Relaxed point defects in Sr3WN4 (Pmn21)

Each is one defect in a periodic cell, named by the atoms that it adds and removes. Nearby atoms may have rearranged, and its site needn't be the most stable one. Unless it was free, the lattice is the bulk crystal's, which may come from another functional.

One N vacancy (N31Sr24W8, net moment 1 μB), relaxed in r2SCAN:
63
Lattice="0 0 -11.3808 -7.9214 6.8865 -5.6904 15.8427 0 11.3808" pbc="T T T"
Sr -3.943 5.836 -14.129
Sr 0.026 0.972 -11.263
Sr -2.008 4.637 -11.247
N -2.33 2.136 -10.953
N -3.957 6.249 -10.986
N 0.128 5.484 -10.32
W -0.239 5.707 -8.552
Sr -1.886 2.236 -8.431
Sr 1.992 2.239 -8.417
Sr -4.032 5.93 -8.415
N 0.036 0.576 -8.17
N -1.775 4.79 -8.121
N 3.959 1.162 -7.615
W 3.983 1.187 -5.779
Sr 7.971 0.893 -5.62
Sr 0.022 0.985 -5.583
Sr -2.029 4.64 -5.564
Sr 5.883 4.594 -5.579
Sr 2.065 4.674 -5.624
N 5.622 2.041 -5.325
N 2.397 2.129 -5.297
N -3.961 6.265 -5.328
N 3.998 6.296 -5.309
N -2.351 2.126 -5.246
N 0.021 5.598 -4.758
N 7.926 5.597 -4.781
W 7.94 5.625 -2.94
W 0.037 5.653 -2.918
Sr 6.01 2.207 -2.758
Sr 1.95 2.265 -2.768
Sr 9.861 2.193 -2.728
Sr -1.876 2.273 -2.718
Sr 4.008 5.914 -2.737
N 0.041 0.617 -2.488
N 6.337 4.729 -2.452
N 9.54 4.717 -2.471
N -1.555 4.771 -2.391
N 1.653 4.784 -2.428
N 7.918 0.581 -2.323
N 3.966 1.304 -1.913
N 11.927 1.302 -1.915
W 3.967 1.223 -0.068
W 11.913 1.246 -0.069
Sr 2.142 4.597 0.069
Sr 5.94 4.603 0.078
Sr 9.978 4.626 0.074
Sr 7.925 1.008 0.217
N 4.033 6.271 0.323
N 2.363 2.093 0.437
N 5.562 2.105 0.446
N 10.304 2.118 0.423
N 7.959 5.606 0.913
W 7.988 5.659 2.763
Sr 4.237 5.966 2.902
Sr 5.948 2.268 2.993
Sr 9.878 2.257 2.958
N 7.942 0.611 3.194
N 6.426 4.766 3.298
N 9.571 4.763 3.27
N 11.92 1.289 3.763
W 11.909 1.228 5.604
Sr 9.963 4.605 5.814
N 10.275 2.063 6.101
